Relaxed point defects in CaAl2O4 (P21/c)

Each is one defect in a periodic cell, named by the atoms that it adds and removes. Nearby atoms may have rearranged, and its site needn't be the most stable one. Unless it was free, the lattice is the bulk crystal's, which may come from another functional.

As in place of one O atom (Al32AsCa16O63, charge -1), loosely relaxed in r2SCAN:
112
Lattice="7.9374 -8.6045 -0.0152 -7.9374 -8.6045 0.0152 -7.0627 0 -10.2213" pbc="T T T"
As -14.019 -7.935 -9.999
O -4.762 -13.38 -9.875
O -4.923 -5.075 -9.881
O -5.463 -8.072 -9.822
O -11.183 -10.008 -9.581
O -3.286 -10.076 -9.481
O -5.871 -2.411 -9.501
O -5.98 -10.794 -9.437
Al -1.677 -9.5 -9.07
Al -9.62 -9.402 -9.079
Al -12.818 -9.644 -9.023
Al -4.872 -9.533 -9.019
Al -8.908 -12.29 -8.879
Ca -7.243 -6.838 -8.885
Al -8.944 -3.832 -8.86
Al -5.677 -12.387 -8.79
Ca -3.498 -6.561 -8.754
Al -5.737 -3.968 -8.806
Ca -11.54 -6.501 -8.741
Ca -7.67 -15.077 -8.448
O -7.322 -12.846 -8.356
O -7.37 -4.507 -8.44
O -9.121 -10.753 -8.05
O -1.084 -10.839 -8.097
O -1.629 -8.035 -8.087
O -9.572 -7.94 -8.101
O -1.92 -4.94 -8.092
O -10.019 -4.888 -7.981
O -4.582 -9.184 -7.324
O -5.498 -6.497 -7.291
O -4.607 -0.659 -7.312
O -4.987 -12.274 -7.163
O -4.988 -3.71 -7.226
O -5.568 -15.093 -7.142
O -7.223 -8.706 -6.906
O 0.689 -8.813 -6.664
Ca -3.135 -10.842 -6.623
Ca -3.128 -2.172 -6.579
Ca -7.334 -11.062 -6.485
Ca 0.642 -11.145 -6.48
Al -0.925 -8.194 -6.458
Al -8.829 -8.113 -6.503
Al -5.636 -8.076 -6.506
Al 2.298 -8.128 -6.479
Al -1.773 -13.843 -6.299
Al -4.966 -5.17 -6.265
Al -1.766 -5.201 -6.348
Al -4.963 -13.752 -6.197
O -0.658 -6.505 -5.996
O -3.348 -5.698 -5.852
O -8.606 -6.513 -5.837
O -3.362 -14.284 -5.725
O -1.202 -12.352 -5.511
O -1.21 -3.737 -5.532
O -9.635 -9.236 -5.436
O -1.863 -9.224 -5.436
O -5.408 -7.867 -4.802
O -5.803 -4.846 -4.764
O -5.807 -13.462 -4.68
O 2.627 -7.978 -4.745
O -3.643 -11.564 -4.48
O -3.651 -2.993 -4.514
O -6.306 -10.688 -4.441
O 1.588 -10.711 -4.413
Al -2.043 -12.072 -3.987
Al -2.041 -3.438 -3.992
Al -5.241 -11.966 -3.913
Al -5.253 -3.374 -3.942
Al -6.124 -9.089 -3.762
Ca -7.493 -6.168 -3.799
Ca 0.343 -6.125 -3.85
Al -9.351 -9.08 -3.709
Al -1.464 -9.111 -3.743
Al 1.727 -9.102 -3.748
Ca -3.826 -6.422 -3.725
Ca -3.916 -15.004 -3.599
O 0.127 -8.432 -3.516
O -7.73 -8.495 -3.397
O -1.961 -4.94 -3.063
O -2.024 -13.525 -2.998
O -1.528 -10.705 -2.989
O -1.581 -2.078 -2.984
O -2.413 -16.549 -2.845
O -2.438 -7.988 -2.846
O 2.934 -12.25 -2.251
O -5.149 -9.19 -2.313
O -5.643 -6.32 -2.29
O -4.944 -12.344 -2.213
O 1.978 -6.41 -2.163
O 2.342 -9.272 -2.09
O 0.343 -12.97 -1.758
O 0.339 -4.157 -1.787
Ca -3.536 -10.673 -1.503
Al -1.316 -13.401 -1.384
Al 1.996 -13.442 -1.373
Ca 4.335 -10.664 -1.447
Al -1.26 -4.772 -1.438
Al 1.906 -4.815 -1.379
Ca 0.071 -10.565 -1.252
Al -5.284 -7.751 -1.292
Al -2.168 -7.652 -1.151
Ca -0.001 -1.811 -1.163
Al 2.396 -7.786 -1.147
Al 5.644 -7.668 -1.12
O -1.077 -6.363 -0.744
O 3.998 -7.371 -0.629
O -3.752 -7.264 -0.564
O -1.503 -14.856 -0.48
O -1.931 -12.072 -0.391
O 6.042 -9.252 -0.447
O -2.064 -3.636 -0.374
O -1.623 -9.128 -0.336

As in place of one O atom (Al32AsCa16O63, charge +1), loosely relaxed in r2SCAN:
112
Lattice="7.9374 -8.6045 -0.0152 -7.9374 -8.6045 0.0152 -7.0627 0 -10.2213" pbc="T T T"
O -4.99 -13.575 -9.84
O -5.395 -8.091 -9.824
O -5.058 -5.063 -9.778
O -13.235 -7.991 -9.711
O -5.92 -10.819 -9.461
O -11.193 -9.969 -9.523
O -3.216 -10.005 -9.501
O -5.93 -2.229 -9.436
Al -1.597 -9.388 -9.154
Al -9.569 -9.448 -9.128
Al -4.838 -9.538 -8.992
Ca -7.055 -15.319 -8.926
Al -8.947 -12.402 -8.852
Al -12.784 -9.534 -8.947
Ca -7.134 -6.773 -8.922
Ca -11.364 -6.497 -8.867
Al -8.917 -3.763 -8.905
Al -5.755 -12.413 -8.773
Al -5.793 -3.84 -8.755
Ca -3.502 -6.537 -8.678
O -7.359 -13.027 -8.408
O -7.402 -4.477 -8.439
O -0.99 -10.747 -8.213
O -9.477 -7.939 -8.216
O -1.582 -7.927 -8.184
O -9.037 -10.789 -8.12
O -2.157 -13.344 -8.019
O -2.095 -4.849 -7.992
O -4.542 -9.149 -7.305
O -4.533 -0.625 -7.253
O -5.038 -12.175 -7.164
O -5.524 -6.517 -7.207
O -5.054 -3.682 -7.167
O -5.069 -15.022 -7.1
O 0.885 -8.441 -7.12
Ca -2.98 -10.828 -6.979
O -7.209 -8.754 -6.851
Al -8.832 -8.151 -6.569
Al -0.746 -8.034 -6.64
Ca -3.111 -2.285 -6.632
Al 2.455 -8.01 -6.456
Al -1.679 -13.747 -6.381
Ca -7.405 -11.077 -6.435
Ca 0.585 -10.89 -6.442
Al -5.636 -8.099 -6.421
Al -1.794 -5.227 -6.292
Al -4.988 -5.164 -6.219
Al -4.857 -13.579 -6.131
O -8.716 -6.534 -5.916
O -0.676 -6.49 -5.849
O -3.383 -5.712 -5.756
O -1.054 -12.314 -5.565
O -1.273 -9.334 -5.614
O -9.682 -9.257 -5.512
O -1.24 -3.726 -5.532
O -3.213 -13.673 -5.41
O -5.551 -7.9 -4.673
O 2.443 -7.905 -4.696
O -5.799 -4.91 -4.679
O -5.825 -13.471 -4.649
O -3.668 -2.983 -4.495
O 1.635 -10.711 -4.405
O -6.554 -10.745 -4.274
As -3.803 -10.466 -4.286
Al -2.22 -12.375 -4.24
Al -2.064 -3.463 -3.998
Al -1.426 -9.155 -3.88
Ca -7.57 -6.21 -3.87
Al -5.252 -3.41 -3.922
Al -9.481 -9.109 -3.773
Ca 0.284 -6.281 -3.771
Al -5.548 -12.042 -3.663
Al 1.778 -9.155 -3.653
Al -6.305 -9.104 -3.627
Ca -3.96 -6.37 -3.583
Ca -4.016 -14.949 -3.477
O -7.912 -8.458 -3.372
O -2.014 -10.785 -3.285
O 0.132 -8.746 -3.186
O -2 -4.955 -3.061
O -2.017 -13.596 -3.013
O -2.359 -7.936 -3.037
O -1.609 -2.095 -2.991
O 5.342 -8.019 -2.92
O -4.962 -3.781 -2.217
O -4.947 -12.564 -2.109
O 2.518 -9.315 -2.053
O 1.928 -6.521 -2.091
O -6.029 -6.415 -2.078
O -5.744 -9.303 -1.947
O 0.342 -4.212 -1.83
O 0.296 -12.687 -1.741
Ca 4.385 -10.721 -1.498
Al -1.285 -4.808 -1.462
Al -1.286 -13.377 -1.422
Al 1.855 -13.408 -1.361
Ca -3.675 -10.801 -1.36
Ca 0.149 -10.389 -1.26
Al -2.199 -7.702 -1.295
Al 1.835 -4.956 -1.277
Ca 0.047 -1.856 -1.281
Al 5.714 -7.639 -1.233
Al -5.495 -7.782 -1.107
Al 2.538 -7.835 -1.102
O -3.831 -7.287 -0.81
O -1.133 -6.41 -0.773
O -1.112 -14.981 -0.739
O 4.113 -7.227 -0.635
O -1.732 -9.217 -0.488
O 6.246 -9.145 -0.471
O -2.109 -12.251 -0.363
O -2.047 -3.634 -0.412

As in place of one O atom (Al32AsCa16O63, charge +3), loosely relaxed in r2SCAN:
112
Lattice="7.9374 -8.6045 -0.0152 -7.9374 -8.6045 0.0152 -7.0627 0 -10.2213" pbc="T T T"
O -5.093 -4.939 -9.988
O -4.837 -13.549 -9.871
O -13.323 -8.013 -9.798
O -5.256 -8.011 -9.784
O -3.218 -10.026 -9.577
O -5.892 -2.173 -9.478
O -5.965 -10.791 -9.392
O -11.162 -9.949 -9.387
Al -1.623 -9.461 -9.113
Al -9.534 -9.371 -9.061
Al -4.796 -9.537 -9.031
Ca -3.323 -6.393 -8.952
Ca -7.211 -15.389 -8.878
Al -12.787 -9.471 -8.942
Ca -6.989 -6.694 -8.931
Al -8.864 -3.788 -8.858
Al -5.693 -12.452 -8.842
Al -8.867 -12.362 -8.834
Al -5.711 -3.774 -8.811
Ca -11.452 -6.523 -8.715
O -7.299 -13.057 -8.526
O -7.294 -4.404 -8.34
O -1.63 -7.978 -8.158
O -9.506 -7.868 -8.16
O -1.079 -10.798 -8.114
O -8.941 -10.741 -8.111
O -2.098 -13.406 -8.025
O -1.936 -4.858 -7.909
O -4.686 -9.359 -7.271
O -12.536 -9.024 -7.265
O -4.868 -3.584 -7.27
O -5.023 -12.249 -7.198
O -4.905 -6.448 -7.165
O -5.689 -15.035 -7.085
O -7.071 -8.277 -7.033
Ca -6.93 -10.624 -6.931
Ca -3.044 -10.92 -6.809
O 0.675 -8.803 -6.835
Al -8.744 -7.961 -6.566
Ca -3.121 -1.98 -6.631
Al -0.952 -8.228 -6.532
Al -5.419 -7.981 -6.454
Ca 0.546 -11.138 -6.421
Al 2.2 -8.053 -6.39
Al -1.908 -13.808 -6.315
Al -1.525 -5.223 -6.253
Al -5.118 -13.665 -6.163
Al -4.686 -4.98 -6.227
O -8.717 -6.408 -5.792
O -3.511 -14.213 -5.687
O -0.773 -6.682 -5.745
O -9.493 -9.191 -5.576
O -1.444 -12.283 -5.524
O -1.822 -9.351 -5.5
O -3.081 -5.018 -5.423
O -0.76 -3.95 -5.236
O -5.668 -4.851 -4.766
O -6.825 -10.452 -4.651
O -5.321 -7.962 -4.704
O 2.404 -7.958 -4.652
O -5.934 -13.026 -4.613
O 1.57 -10.777 -4.421
O -3.624 -2.657 -4.374
Al -2.244 -3.701 -4.15
Al -7.528 -11.917 -4.009
Al -2.168 -12.297 -3.941
Al -5.203 -3.352 -3.929
As -4.658 -11.87 -3.784
Al -1.623 -9.264 -3.764
Al -9.253 -9.24 -3.85
Ca -7.564 -6.119 -3.809
Al 1.695 -9.22 -3.665
Al -6.226 -9.084 -3.696
Ca -3.881 -15.216 -3.581
Ca -0.094 -6.615 -3.514
Ca -3.979 -6.356 -3.528
O -7.812 -8.409 -3.253
O -1.156 -2.366 -3.282
O 0.024 -8.88 -3.245
O -1.858 -13.746 -3.03
O -2.011 -10.816 -3.004
O -2.093 -4.968 -2.95
O 5.412 -8.392 -2.907
O -2.346 -7.881 -2.948
O 0.462 -4.15 -2.269
O -4.901 -3.772 -2.25
O -4.576 -12.757 -2.176
O 1.863 -6.559 -2.18
O 2.422 -9.358 -2.051
O -5.923 -6.398 -2.122
O -5.556 -9.281 -2.036
O 0.339 -12.767 -1.706
Ca 4.413 -10.643 -1.602
Al 1.933 -4.946 -1.518
Al -1.188 -4.703 -1.495
Al -1.252 -13.454 -1.375
Al 1.946 -13.406 -1.37
Ca 0.034 -10.479 -1.285
Al 5.755 -7.737 -1.291
Ca -3.637 -10.736 -1.243
Al 2.512 -7.845 -1.167
Al -2.182 -7.617 -1.199
Ca 0.129 -1.631 -1.183
Al -5.436 -7.758 -1.12
O 4.127 -7.22 -0.872
O -0.983 -6.339 -0.862
O -1.131 -15.064 -0.719
O -3.804 -7.251 -0.673
O 6.259 -9.177 -0.406
O -1.711 -9.143 -0.419
O -1.777 -3.521 -0.386
O -2.093 -12.29 -0.345

As in place of one O atom (Al32AsCa16O63, atomic moments summing to 0.5 μB), loosely relaxed in r2SCAN:
112
Lattice="7.9374 -8.6045 -0.0152 -7.9374 -8.6045 0.0152 -7.0627 0 -10.2213" pbc="T T T"
O -4.819 -13.494 -9.872
As -14.02 -7.901 -9.913
O -4.915 -5.053 -9.887
O -5.449 -8.072 -9.823
O -11.176 -10.016 -9.571
O -5.909 -10.826 -9.491
O -3.239 -10.04 -9.523
O -5.883 -2.369 -9.543
Al -1.635 -9.481 -9.078
Al -9.612 -9.401 -9.07
Al -12.782 -9.684 -8.977
Al -4.839 -9.54 -9.041
Al -8.916 -12.277 -8.882
Ca -7.221 -6.828 -8.889
Al -8.916 -3.805 -8.875
Al -5.673 -12.411 -8.807
Al -5.733 -3.935 -8.829
Ca -3.515 -6.57 -8.737
Ca -11.435 -6.472 -8.665
O -7.351 -4.488 -8.456
Ca -7.762 -15.022 -8.419
O -7.324 -12.817 -8.352
O -1.069 -10.825 -8.098
O -1.625 -8.026 -8.08
O -9.563 -7.937 -8.092
O -1.901 -4.955 -8.1
O -9.129 -10.751 -8.038
O -9.98 -4.867 -7.987
O -4.574 -9.185 -7.34
O -5.504 -6.496 -7.275
O -4.593 -0.632 -7.301
O -5.581 -15.107 -7.197
O -4.96 -12.29 -7.194
O -4.988 -3.681 -7.244
O -7.215 -8.715 -6.9
O 0.681 -8.824 -6.662
Ca -3.126 -10.837 -6.627
Ca 0.622 -11.151 -6.45
Ca -7.34 -11.067 -6.483
Al -8.813 -8.108 -6.496
Al -5.627 -8.085 -6.501
Al 2.278 -8.121 -6.475
Ca -3.115 -2.155 -6.547
Al -0.93 -8.197 -6.447
Al -1.76 -13.837 -6.299
Al -1.772 -5.197 -6.348
Al -4.977 -5.145 -6.279
Al -4.969 -13.767 -6.232
O -0.662 -6.502 -5.995
O -3.36 -5.682 -5.869
O -3.364 -14.322 -5.79
O -8.595 -6.507 -5.831
O -1.211 -12.349 -5.505
O -1.224 -3.732 -5.535
O -9.62 -9.228 -5.427
O -1.879 -9.213 -5.421
O -5.423 -7.891 -4.782
O -5.8 -4.831 -4.764
O -5.8 -13.47 -4.71
O 2.583 -7.951 -4.745
O -3.653 -11.566 -4.493
O -3.658 -2.977 -4.499
O -6.337 -10.699 -4.421
O 1.575 -10.7 -4.395
Al -2.056 -12.067 -3.984
Al -2.052 -3.45 -3.993
Al -5.249 -11.974 -3.929
Ca 0.363 -6.129 -3.858
Al -5.259 -3.359 -3.928
Ca -3.831 -6.412 -3.757
Ca -7.49 -6.152 -3.808
Al -9.364 -9.082 -3.701
Al -6.157 -9.102 -3.744
Al -1.496 -9.107 -3.725
Al 1.702 -9.087 -3.738
Ca -3.916 -15.008 -3.63
O 0.095 -8.428 -3.482
O -7.752 -8.496 -3.323
O -1.977 -4.955 -3.069
O -2.037 -13.532 -3.007
O -1.547 -10.707 -2.979
O -1.578 -2.09 -2.989
O -2.46 -16.585 -2.838
O -2.514 -8.021 -2.815
O -5.64 -6.326 -2.279
O -4.957 -12.34 -2.227
O 2.946 -12.244 -2.235
O -5.262 -9.233 -2.237
O 2.002 -6.419 -2.168
O 2.347 -9.267 -2.094
O 0.346 -12.961 -1.791
O 0.335 -4.199 -1.809
Ca -3.541 -10.685 -1.501
Ca 4.349 -10.63 -1.479
Al -1.311 -13.394 -1.401
Al 1.991 -13.432 -1.382
Al -1.275 -4.789 -1.446
Al 1.918 -4.828 -1.389
Ca 0.084 -10.548 -1.268
Al -5.272 -7.748 -1.305
Ca 0.017 -1.91 -1.266
Al 2.419 -7.788 -1.145
Al -2.196 -7.668 -1.13
Al 5.652 -7.659 -1.128
O -1.124 -6.366 -0.725
O 4.019 -7.377 -0.607
O -1.447 -14.868 -0.514
O -3.783 -7.311 -0.498
O -1.939 -12.083 -0.395
O 6.176 -9.203 -0.425
O -2.033 -3.606 -0.394
O -1.623 -9.136 -0.328

As in place of one O atom (Al32AsCa16O63, charge +2, atomic moments summing to 0.6 μB), loosely relaxed in r2SCAN:
112
Lattice="7.9374 -8.6045 -0.0152 -7.9374 -8.6045 0.0152 -7.0627 0 -10.2213" pbc="T T T"
O -4.96 -13.556 -9.837
O -5.357 -8.087 -9.795
O -5.03 -5.007 -9.817
O -13.248 -7.989 -9.717
O -3.22 -10.037 -9.486
O -11.18 -9.95 -9.51
O -5.915 -2.216 -9.454
O -5.936 -10.812 -9.424
Al -9.557 -9.41 -9.125
Al -1.608 -9.401 -9.144
Al -4.833 -9.548 -8.961
Ca -7.103 -15.335 -8.891
Al -8.945 -12.384 -8.869
Al -12.776 -9.52 -8.941
Ca -7.117 -6.789 -8.913
Al -8.865 -3.773 -8.921
Al -5.767 -12.423 -8.773
Ca -11.403 -6.49 -8.812
Al -5.772 -3.82 -8.755
Ca -3.473 -6.515 -8.7
O -7.371 -13.044 -8.443
O -7.364 -4.489 -8.424
O -0.985 -10.761 -8.217
O -9.492 -7.908 -8.2
O -1.584 -7.928 -8.197
O -9.016 -10.766 -8.14
O -2.145 -13.327 -8.034
O -2.096 -4.823 -8.001
O -4.545 -9.205 -7.256
O -5.455 -6.508 -7.231
O -5.031 -3.662 -7.173
O -4.54 -0.6 -7.249
O -5.171 -15.035 -7.076
O -5.087 -12.193 -7.144
Ca -2.995 -10.937 -7.007
O 0.825 -8.547 -7.022
O -7.196 -8.677 -6.892
Al -8.828 -8.115 -6.564
Al -0.815 -8.072 -6.621
Ca -3.096 -2.259 -6.644
Ca -7.383 -11.012 -6.479
Al -1.742 -13.745 -6.371
Ca 0.58 -10.941 -6.433
Al -5.609 -8.078 -6.427
Al 2.402 -8.037 -6.429
Al -1.764 -5.205 -6.304
Al -4.954 -5.149 -6.23
Al -4.979 -13.59 -6.094
O -8.761 -6.512 -5.873
O -0.688 -6.509 -5.876
O -3.352 -5.661 -5.734
O -1.157 -12.282 -5.575
O -1.474 -9.323 -5.593
O -1.199 -3.697 -5.555
O -9.608 -9.268 -5.504
O -3.301 -13.67 -5.406
O -6.028 -13.532 -4.666
O -5.554 -7.877 -4.678
O 2.425 -7.931 -4.666
O -5.785 -4.91 -4.697
O -3.651 -2.945 -4.493
O 1.634 -10.745 -4.411
As -3.916 -10.489 -4.284
Al -2.28 -12.384 -4.218
O -6.44 -10.741 -4.249
Al -2.045 -3.443 -4.033
Al -1.476 -9.166 -3.852
Ca -7.546 -6.214 -3.857
Al -5.229 -3.419 -3.929
Al -9.44 -9.114 -3.763
Ca 0.233 -6.464 -3.785
Al 1.779 -9.205 -3.643
Al -6.246 -9.079 -3.595
Ca -3.942 -6.324 -3.579
Ca -4.013 -14.977 -3.498
Al -6.175 -12.275 -3.473
O -2.121 -10.775 -3.293
O -7.869 -8.494 -3.298
O 0.114 -8.821 -3.205
O -1.95 -4.936 -3.102
O -2.008 -13.605 -3.015
O -2.343 -7.898 -3.02
O -1.552 -2.109 -2.993
O 5.364 -8.03 -2.925
O -4.911 -12.57 -2.25
O -4.918 -3.809 -2.229
O 1.934 -6.555 -2.094
O -5.993 -6.417 -2.077
O 0.515 -4.186 -2.124
O 2.511 -9.348 -2.036
O -5.65 -9.289 -1.931
O 0.317 -12.69 -1.74
Al -1.165 -4.76 -1.557
Ca 4.414 -10.736 -1.508
Al -1.27 -13.376 -1.426
Al 1.88 -13.408 -1.358
Ca -3.704 -10.811 -1.331
Al -2.161 -7.642 -1.28
Al 1.96 -4.995 -1.303
Ca 0.144 -10.4 -1.223
Al 5.711 -7.622 -1.24
Ca 0.042 -1.707 -1.23
Al 2.547 -7.866 -1.094
Al -5.438 -7.756 -1.083
O -1.013 -6.359 -0.856
O -3.785 -7.232 -0.755
O -1.108 -14.978 -0.734
O 4.109 -7.199 -0.661
O -1.702 -9.158 -0.471
O 6.215 -9.131 -0.465
O -1.838 -3.589 -0.45
O -2.105 -12.234 -0.385
